Relaxed surfaces of ScVCoB6 (Pbam)

Miller indices refer to the conventional cell with roughly a = 8.7 Å, b = 11.0 Å, c = 3.1 Å. A slab's termination, or an adsorbate's site, needn't be the most stable one. Unless it was free, the lattice is the bulk crystal's, which may come from another functional.

A (041) slab (120 B, 20 Co, 20 Sc and 20 V atoms), relaxed in r2SCAN:
180
Lattice="8.682 0 0 0 16.6187 0 0 0 24.4651" pbc="T T F"
B 6.525 1.752 7.527
B 6.498 10.061 7.527
B 4.911 1.914 7.648
B 7.555 6.089 7.603
B 8.112 10.223 7.648
B 5.468 14.399 7.603
Co 5.599 0.001 7.812
Sc 5.902 4.302 7.807
Co 7.424 8.31 7.812
Sc 7.121 12.611 7.807
B 4.478 6.366 7.877
B 6.061 6.737 7.909
B 8.545 14.675 7.877
B 6.962 15.046 7.909
B 0.801 2.249 8
B 3.54 10.559 8
B 1.774 6.358 8.108
B 2.567 14.668 8.108
V 8.192 0.345 8.227
B 7.853 2.617 8.194
V 4.831 8.655 8.227
B 5.17 10.926 8.194
V 0.446 4.561 8.292
B 0.192 6.821 8.281
V 3.895 12.87 8.292
B 4.149 15.13 8.281
Sc 2.778 0.719 8.372
Sc 1.563 9.028 8.372
B 3.87 2.953 8.512
B 0.471 11.263 8.512
B 2.123 3.059 8.63
Co 3.092 4.999 8.616
B 3.199 7.126 8.575
B 2.218 11.368 8.63
Co 1.249 13.309 8.616
B 1.142 15.435 8.575
B 6.443 7.745 9.487
B 6.58 16.055 9.487
B 7.556 3.723 9.567
B 8.23 7.889 9.606
B 5.467 12.032 9.567
B 4.793 16.198 9.606
B 4.507 3.978 9.819
Co 7.451 5.917 9.751
B 8.516 12.288 9.819
Co 5.572 14.226 9.751
Sc 5.918 1.894 9.934
B 3.476 8.205 9.945
Sc 7.105 10.203 9.934
B 0.865 16.514 9.945
B 1.758 4.121 10.047
B 2.583 12.43 10.047
V 0.458 2.161 10.221
V 4.788 6.282 10.176
V 3.883 10.47 10.221
V 8.235 14.591 10.176
B 6.091 4.331 10.25
B 6.932 12.64 10.25
B 7.834 0.253 10.394
B 5.189 8.562 10.394
B 0.167 4.471 10.475
Sc 1.557 6.578 10.521
B 4.174 12.78 10.475
Sc 2.784 14.888 10.521
Co 3.106 2.554 10.603
Co 1.235 10.863 10.603
B 3.873 0.541 10.685
B 3.228 4.717 10.734
B 0.468 8.851 10.685
B 1.113 13.026 10.734
B 2.12 0.667 10.81
B 2.221 8.976 10.81
B 6.46 5.429 11.563
B 6.563 13.738 11.563
B 7.563 1.354 11.684
B 8.21 5.549 11.698
B 5.46 9.663 11.684
B 4.813 13.858 11.698
Co 7.432 3.532 11.788
Co 5.591 11.841 11.788
B 4.508 1.593 11.93
Sc 7.118 7.819 11.919
B 8.515 9.902 11.93
Sc 5.905 16.128 11.919
B 3.488 5.823 12.028
B 0.853 14.132 12.028
B 1.75 1.773 12.104
B 2.591 10.082 12.104
V 4.809 3.919 12.205
V 8.214 12.228 12.205
V 3.873 8.11 12.26
V 0.468 16.419 12.26
B 6.091 1.947 12.361
B 5.194 6.206 12.437
B 6.932 10.256 12.361
B 7.829 14.515 12.437
B 0.167 2.127 12.535
Sc 1.564 4.21 12.546
B 4.174 10.437 12.535
Sc 2.777 12.52 12.546
Co 3.091 0.188 12.677
Co 1.25 8.498 12.677
B 3.222 2.366 12.781
B 0.472 6.481 12.767
B 1.119 10.675 12.781
B 3.869 14.79 12.767
B 2.222 6.601 12.902
B 2.119 14.91 12.902
B 6.461 3.053 13.655
B 5.454 7.313 13.732
B 6.562 11.362 13.655
B 7.569 15.622 13.732
B 8.214 3.178 13.78
B 4.809 11.488 13.78
Co 7.447 1.166 13.862
Sc 7.125 5.451 13.944
Co 5.576 9.475 13.862
Sc 5.898 13.76 13.944
B 8.515 7.559 13.99
B 4.508 15.868 13.99
B 3.493 3.467 14.071
B 0.848 11.776 14.071
V 4.799 1.559 14.244
B 2.591 7.698 14.215
V 8.224 9.868 14.244
B 1.75 16.008 14.215
V 3.894 5.747 14.289
V 0.447 14.057 14.289
B 6.924 7.909 14.419
B 6.099 16.218 14.419
Sc 1.577 1.826 14.531
B 5.206 3.824 14.52
Sc 2.764 10.135 14.531
B 7.817 12.134 14.52
B 4.175 8.051 14.646
B 0.166 16.36 14.646
Co 1.231 6.112 14.714
Co 3.11 14.422 14.714
B 0.452 4.14 14.859
B 1.126 8.306 14.899
B 3.889 12.449 14.859
B 3.215 16.616 14.899
B 2.239 4.284 14.978
B 2.102 12.593 14.978
B 6.464 0.661 15.835
Co 5.59 7.03 15.849
B 6.559 8.971 15.835
Co 7.433 15.339 15.849
B 5.483 4.904 15.89
B 7.54 13.213 15.89
B 8.211 0.766 15.953
B 4.812 9.076 15.953
Sc 7.119 3.001 16.093
Sc 5.904 11.31 16.093
V 3.851 3.374 16.239
B 8.49 5.209 16.184
V 8.236 7.469 16.173
V 0.49 11.684 16.239
B 4.533 13.518 16.184
V 4.787 15.778 16.173
B 3.512 1.103 16.272
B 0.829 9.412 16.272
B 6.908 5.671 16.357
B 6.115 13.98 16.357
B 5.142 1.471 16.465
B 7.881 9.78 16.465
B 2.621 5.292 16.556
B 4.204 5.663 16.588
B 1.72 13.602 16.556
B 0.137 13.973 16.588
Co 1.258 3.719 16.653
Sc 2.78 7.727 16.658
Co 3.083 12.028 16.653
Sc 1.561 16.037 16.658
B 0.57 1.806 16.817
B 3.771 10.115 16.817
B 2.184 1.968 16.938
B 1.127 5.94 16.862
B 2.157 10.277 16.938
B 3.214 14.249 16.862

A (311) slab (120 B, 20 Co, 20 Sc and 20 V atoms), relaxed in r2SCAN:
180
Lattice="11.3721 0 0 -2.5827 12.5228 0 0 0 24.6681" pbc="T T F"
B -0.183 9.386 7.479
B 1.712 0.977 7.642
B 1.173 5.469 7.625
B 1.328 9.911 7.585
B 2.73 5.957 7.822
V 1.311 7.641 7.766
B 7.571 7.744 7.791
Co -0.077 11.423 7.757
Sc 2.65 3.215 7.903
B 10.116 4.014 7.938
B 6.083 7.116 7.882
B 5.038 11.045 7.944
B 7.734 12.338 7.952
B 4.668 1.814 8.085
B 7.32 2.757 8.079
Sc 7.905 5.139 8.061
Co 6.069 9.094 8.084
B -1.991 12.374 8.102
B 3.3 0.859 8.198
V -0.343 1.903 8.23
Sc 8.863 9.853 8.217
B 0.367 4.108 8.261
B -0.775 8.075 8.325
B 6.648 11.134 8.331
V 8.332 0.687 8.394
B 8.957 2.902 8.409
Co -0.642 5.952 8.408
Sc 2.76 11.798 8.392
B 9.036 7.328 8.525
B 6.238 1.611 8.576
B 2.533 9.265 8.588
B 4.164 9.803 8.64
Co 5.479 3.585 8.695
B 3.958 5.18 8.709
B 5.577 5.761 8.756
V 4.034 7.494 8.799
B -1.108 11.54 9.483
B 0.875 3.14 9.634
B 0.542 12.149 9.555
B 0.312 7.518 9.656
V 0.496 9.801 9.71
Co 1.639 1.127 9.757
B 1.956 8.038 9.812
B 6.817 9.943 9.752
B 6.742 0.665 9.949
B 9.499 1.875 9.892
B 9.21 6.195 9.89
B 5.235 9.195 9.922
B 3.809 3.943 10.005
B 6.456 4.947 10.052
Sc 1.746 5.447 10.054
Co 5.181 11.28 10.069
V 10.136 4.097 10.19
Sc 7.028 7.364 10.221
V 7.444 2.88 10.339
B -0.241 2.036 10.394
B 2.418 3.025 10.425
Co -1.547 8.192 10.428
Sc 7.995 12.114 10.38
B -0.541 6.294 10.52
B -1.619 10.33 10.529
B 8.374 0.758 10.582
Sc 4.464 1.497 10.556
B 8.087 5.082 10.595
Co 4.58 5.814 10.738
B 8.191 9.565 10.696
B 1.661 11.48 10.711
B 5.364 3.827 10.787
V 3.161 9.706 10.841
B 3.289 12.007 10.848
B 3.094 7.365 10.905
B 4.729 7.962 10.945
B 0.626 1.189 11.637
B 2.263 1.781 11.68
B -0.526 9.677 11.713
V -0.365 11.979 11.735
Co 0.772 3.328 11.815
B -0.013 5.324 11.777
B 1.107 10.196 11.856
B 5.951 12.099 11.871
B 8.628 4.049 11.968
B 8.352 8.39 12.014
B 4.388 11.341 12.016
Co 6.885 0.944 12.121
B 5.875 2.851 12.059
B 2.937 6.121 12.133
Sc 0.883 7.636 12.086
B 5.6 7.123 12.194
Sc 6.147 9.564 12.226
V 9.266 6.27 12.253
Sc 9.71 1.76 12.442
V 6.591 5.054 12.415
B 10.257 4.201 12.474
B 1.548 5.203 12.535
Co 8.972 10.379 12.547
Sc 3.602 3.688 12.582
B -1.39 8.473 12.609
B 7.505 2.933 12.654
B 7.229 7.275 12.7
B -2.486 12.505 12.653
B 3.378 1.128 12.812
B 7.323 11.747 12.797
B 4.498 6 12.891
Co 3.713 7.996 12.853
V 2.268 11.867 12.933
B 5.011 1.647 12.955
B 2.222 9.542 12.988
B 3.859 10.135 13.031
B -0.244 3.362 13.723
V 1.324 1.618 13.828
B 1.391 3.959 13.763
B -1.386 11.84 13.82
Co -0.096 5.509 13.93
B -0.879 7.497 13.881
B 7.666 1.758 13.972
B 0.241 12.366 13.958
B 6.104 0.994 14.139
B 5.026 5.029 14.148
B 7.77 6.241 14.073
Sc 0.021 9.827 14.113
B 7.483 10.566 14.086
Co 6.032 3.131 14.24
B 2.066 8.299 14.243
V 8.413 8.443 14.329
B 4.725 9.287 14.274
Sc 5.28 11.733 14.288
Sc 8.829 3.959 14.447
V 5.721 7.227 14.478
Co 10.676 0.044 14.599
Sc 2.738 5.877 14.614
B 9.401 6.377 14.616
B 10.622 2.129 14.746
B 0.676 7.381 14.663
B 9.115 10.658 14.719
B 6.647 5.128 14.778
B 6.358 9.449 14.776
B 9.04 1.381 14.916
B 2.529 3.286 14.856
Co 2.846 10.196 14.911
V 3.989 1.522 14.958
B 4.173 3.806 15.012
B 3.61 8.184 15.034
B 1.36 11.697 15.114
B 3.01 12.306 15.185
V 0.451 3.829 15.87
B -1.092 5.562 15.912
B 0.321 1.521 16.028
B 0.527 6.144 15.959
Co -0.994 7.738 15.973
B 1.951 2.059 16.08
B 6.821 3.996 16.143
B -1.753 9.713 16.092
B 9.209 0.19 16.337
B 5.26 3.249 16.343
Co 5.127 5.371 16.26
B 6.9 8.422 16.259
V 7.525 10.637 16.274
Sc -0.857 12.048 16.276
B 4.117 7.216 16.407
V 4.828 9.421 16.438
Sc 6.994 1.471 16.451
B 1.185 10.465 16.47
Co 9.788 2.23 16.584
Sc 7.952 6.185 16.608
B 8.537 8.567 16.589
B -0.183 9.509 16.583
B 3.893 11.473 16.567
B 10.819 0.278 16.725
B 5.741 7.309 16.73
B 5.54 11.508 16.716
B 9.774 4.207 16.786
B 1.755 5.366 16.846
Sc 1.835 8.108 16.765
B 8.286 3.58 16.877
V 3.174 3.683 16.902
Co 1.979 12.424 16.911
B 3.312 5.854 17.043
B 2.773 10.347 17.026
B 3.157 1.413 17.083
B 4.668 1.937 17.189

A (231) slab (120 B, 20 Co, 20 Sc and 20 V atoms), relaxed in r2SCAN:
180
Lattice="10.7023 0 0 -5.2135 13.3237 0 0 0 24.5625" pbc="T T F"
B 2.7 4.244 7.504
B 1.74 5.525 7.538
B 9.696 2.342 7.612
B 1.773 12.107 7.596
Co 0.726 3.734 7.737
B 6.062 6.739 7.675
B -0.444 8.765 7.737
V 3.916 6.2 7.762
B 5.081 8.068 7.772
B 2.903 10.949 7.771
Sc -3.001 8.857 7.916
B -2.336 11.269 7.925
Sc 4.159 13.25 7.863
B 1.147 0.088 8.036
B 5.492 1.34 7.991
B 7.967 4.791 7.981
B -1.028 10.291 8.02
Co 1.044 10.286 7.956
B 0.432 1.611 8.101
B 6.837 0.356 8.231
B -1.358 3.869 8.186
Sc 3.046 1.886 8.322
V 7.486 2.579 8.262
Sc -0.513 6.3 8.261
V -0.357 12.489 8.275
B 4.091 4.112 8.404
B 7.591 6.386 8.358
Co 6.064 4.886 8.504
B 1.961 6.886 8.513
B 0.941 8.274 8.519
B 5.276 2.868 8.592
B 5.375 9.522 8.574
Co -4.281 11.482 8.621
B -2.605 12.774 8.56
V 3.184 8.857 8.712
B 4.324 10.875 8.673
B 0.926 2.712 9.468
B -0.152 4.11 9.526
B 7.875 0.872 9.608
B -0.062 10.73 9.596
Co 9.586 2.209 9.721
V 2.072 4.787 9.693
B 4.317 5.337 9.707
B -2.333 7.242 9.711
B 3.283 6.732 9.768
B 1.158 9.5 9.814
Co -0.8 8.774 9.893
B 6.554 9.768 9.895
B 6.271 3.369 9.973
Sc 2.266 11.781 10.028
B 4.831 11.989 9.961
B -1.595 13.267 9.955
Sc 5.805 7.37 10.053
V 5.612 1.096 10.22
V -2.227 11.055 10.234
B 9.282 0.16 10.359
B 7.558 2.389 10.44
Sc 8.316 4.781 10.444
B -2.866 8.782 10.362
Sc 1.153 0.405 10.487
Co 4.21 3.4 10.524
B -0.225 12.222 10.46
B 2.203 2.648 10.565
B 5.758 4.906 10.618
B 0.087 5.404 10.64
B -0.95 6.792 10.689
V 1.292 7.38 10.745
Co 4.541 9.972 10.669
B 6.25 11.267 10.725
B 3.404 1.412 10.777
B 3.519 8.055 10.816
B 2.472 9.43 10.849
B 9.805 1.27 11.613
B 8.752 2.642 11.673
V 0.248 3.317 11.73
B 2.487 3.905 11.745
B -1.852 9.284 11.687
B 0.802 12.739 11.742
Co 7.742 0.727 11.796
B 1.455 5.292 11.81
B 6.513 5.77 11.885
Co -2.659 7.29 11.924
B -0.654 8.052 11.877
B 4.707 8.294 12.044
Sc 0.417 10.296 12.043
B -3.437 11.8 12.039
B 4.439 1.92 12.065
Sc 3.94 5.929 12.082
B 2.994 10.541 12.091
V 6.657 9.576 12.287
V -1.443 12.987 12.275
B 5.72 0.945 12.518
Sc 6.488 3.31 12.48
B 5.988 7.319 12.497
B -2.052 10.762 12.524
B 2.22 12.022 12.472
Sc 4.797 12.266 12.519
Co 2.384 1.949 12.639
B 0.379 1.187 12.685
B 3.914 3.469 12.678
B 8.972 3.947 12.752
B 7.94 5.334 12.817
V -0.523 5.922 12.833
Co 2.685 8.512 12.766
B 4.411 9.823 12.82
B 1.675 6.597 12.889
B 0.622 7.969 12.949
B -3.636 13.279 12.875
B 6.908 1.184 13.747
B 2.742 13.132 13.713
V 9.135 1.859 13.817
B 7.023 7.826 13.785
B -1.036 11.296 13.838
B 0.674 2.447 13.874
B -0.363 3.835 13.923
B 4.669 4.333 13.944
Co 0.673 12.591 13.893
Co 6.217 5.839 14.039
B -2.478 6.591 13.998
Sc 2.111 4.458 14.119
B 2.869 6.85 14.123
Sc -1.428 8.834 14.076
B 5.438 10.341 14.102
B 2.591 0.457 14.201
B 1.145 9.079 14.204
V 4.815 8.143 14.342
V -3.261 11.507 14.329
Sc 4.622 1.869 14.509
Sc 2.947 10.782 14.534
B 4.156 5.87 14.589
B 6.809 9.296 14.608
B 0.382 10.573 14.601
Co 0.525 0.465 14.669
B -1.341 12.794 14.667
B 4.056 13.063 14.748
B 7.144 2.507 14.795
Co 0.841 7.03 14.841
B 2.057 1.996 14.851
B 6.11 3.902 14.856
V 8.355 4.452 14.87
B -0.124 5.129 15.036
B 2.552 8.367 14.955
B 5.276 11.832 14.967
B -1.201 6.527 15.095
V 7.243 0.382 15.85
Co -1.208 11.081 15.941
B 0.889 11.688 15.889
B 9.486 0.965 16.043
B 8.466 2.353 16.049
B 5.151 6.371 15.97
B -2.883 9.789 16.002
B -0.161 13.041 15.989
Co 4.363 4.353 16.059
B 2.836 2.853 16.205
B 6.336 5.127 16.158
Sc 7.381 7.353 16.241
Sc 0.238 2.939 16.301
V 2.942 6.66 16.301
B 3.59 8.883 16.331
V 5.57 10.074 16.288
B 1.083 5.37 16.376
B -0.707 7.627 16.461
B -1.422 9.151 16.526
B -4.46 12.271 16.542
Sc 2.725 0.382 16.646
B 2.46 4.448 16.582
B 4.935 7.899 16.572
B -3.153 11.294 16.637
Co 4.17 12.277 16.607
Sc 1.055 9.313 16.7
B 0.169 0.474 16.826
B 5.346 1.171 16.791
V 6.511 3.039 16.801
Co -1.002 5.505 16.826
B 2.311 11.614 16.791
B 4.365 2.5 16.887
B 8.687 3.713 17.025
B 0.731 6.897 16.95
B 3.44 10.456 16.966
B 7.727 4.995 17.058

A (001) slab (96 B, 16 Co, 16 Sc and 16 V atoms), relaxed in r2SCAN with the first 72 atoms held:
144
Lattice="8.682 0 0 0 10.9332 0 0 0 25.8513" pbc="T T F"
B 5.192 0.286 10.579
B 0.471 0.713 10.579
B 2.216 0.884 10.579
B 5.455 1.976 10.579
B 8.511 2.337 10.579
B 2.589 2.585 10.579
B 6.93 2.882 10.579
B 4.17 3.13 10.579
B 1.114 3.491 10.579
B 6.557 4.583 10.579
B 4.812 4.754 10.579
B 0.851 5.181 10.579
B 7.831 5.752 10.579
B 3.87 6.179 10.579
B 2.125 6.35 10.579
B 7.568 7.443 10.579
B 4.512 7.803 10.579
B 1.752 8.051 10.579
B 6.093 8.349 10.579
B 0.171 8.596 10.579
B 3.227 8.957 10.579
B 6.466 10.049 10.579
B 8.211 10.221 10.579
B 3.49 10.648 10.579
Sc 7.118 0.953 12.143
V 3.863 1.388 12.143
Co 1.239 1.99 12.143
Co 5.58 3.476 12.143
V 8.204 4.079 12.143
Sc 2.777 4.514 12.143
Sc 5.905 6.42 12.143
V 0.478 6.854 12.143
Co 3.102 7.457 12.143
Co 7.443 8.943 12.143
V 4.819 9.546 12.143
Sc 1.564 9.98 12.143
B 5.192 0.286 13.708
B 0.471 0.713 13.708
B 2.216 0.884 13.708
B 5.455 1.976 13.708
B 8.511 2.337 13.708
B 2.589 2.585 13.708
B 6.93 2.882 13.708
B 4.17 3.13 13.708
B 1.114 3.491 13.708
B 6.557 4.583 13.708
B 4.812 4.754 13.708
B 0.851 5.181 13.708
B 7.831 5.752 13.708
B 3.87 6.179 13.708
B 2.125 6.35 13.708
B 7.568 7.443 13.708
B 4.512 7.803 13.708
B 1.752 8.051 13.708
B 6.093 8.349 13.708
B 0.171 8.596 13.708
B 3.227 8.957 13.708
B 6.466 10.049 13.708
B 8.211 10.221 13.708
B 3.49 10.648 13.708
Sc 7.118 0.953 15.272
V 3.863 1.388 15.272
Co 1.239 1.99 15.272
Co 5.58 3.476 15.272
V 8.204 4.079 15.272
Sc 2.777 4.514 15.272
Sc 5.905 6.42 15.272
V 0.478 6.854 15.272
Co 3.102 7.457 15.272
Co 7.443 8.943 15.272
V 4.819 9.546 15.272
Sc 1.564 9.98 15.272
B 2.536 2.569 7.45
B 6.877 2.898 7.45
B 1.805 8.035 7.45
B 6.146 8.364 7.45
B 0.483 0.744 7.457
B 2.216 0.907 7.484
B 5.448 1.979 7.481
B 8.552 2.339 7.475
B 4.211 3.127 7.475
B 1.107 3.488 7.481
B 6.557 4.559 7.484
B 4.824 4.722 7.457
B 3.858 6.211 7.457
B 2.125 6.374 7.484
B 7.575 7.445 7.481
B 4.471 7.806 7.475
B 0.13 8.594 7.475
B 3.234 8.955 7.481
B 6.466 10.026 7.484
B 8.199 10.189 7.457
B 5.165 0.269 7.597
B 0.824 5.198 7.597
B 7.858 5.735 7.597
B 3.517 10.665 7.597
Sc 7.128 0.945 8.843
Sc 2.787 4.521 8.843
Sc 5.895 6.412 8.843
Sc 1.554 9.988 8.843
V 3.835 1.469 8.898
V 8.176 3.997 8.898
V 0.506 6.936 8.898
V 4.847 9.464 8.898
Co 1.247 2 9.1
Co 5.588 3.466 9.1
Co 3.094 7.467 9.1
Co 7.435 8.933 9.1
B 5.466 1.966 16.842
B 8.515 2.324 16.848
B 2.591 2.597 16.838
B 6.932 2.87 16.838
B 4.174 3.143 16.848
B 1.125 3.5 16.842
B 7.557 7.433 16.842
B 4.508 7.791 16.848
B 1.75 8.064 16.838
B 6.091 8.336 16.838
B 0.167 8.609 16.848
B 3.216 8.967 16.842
B 5.186 0.278 16.873
B 0.479 0.704 16.937
B 2.214 0.875 16.874
B 6.555 4.591 16.874
B 4.82 4.763 16.937
B 0.845 5.188 16.873
B 7.837 5.745 16.873
B 3.862 6.17 16.937
B 2.127 6.342 16.874
B 6.468 10.058 16.874
B 8.203 10.229 16.937
B 3.496 10.655 16.873
V 3.848 1.479 18.23
V 8.189 3.987 18.23
V 0.493 6.946 18.23
V 4.834 9.454 18.23
Co 1.261 2.059 18.289
Co 5.602 3.408 18.289
Co 3.08 7.526 18.289
Co 7.421 8.874 18.289
Sc 7.14 0.968 18.434
Sc 2.799 4.499 18.434
Sc 5.883 6.434 18.434
Sc 1.542 9.966 18.434
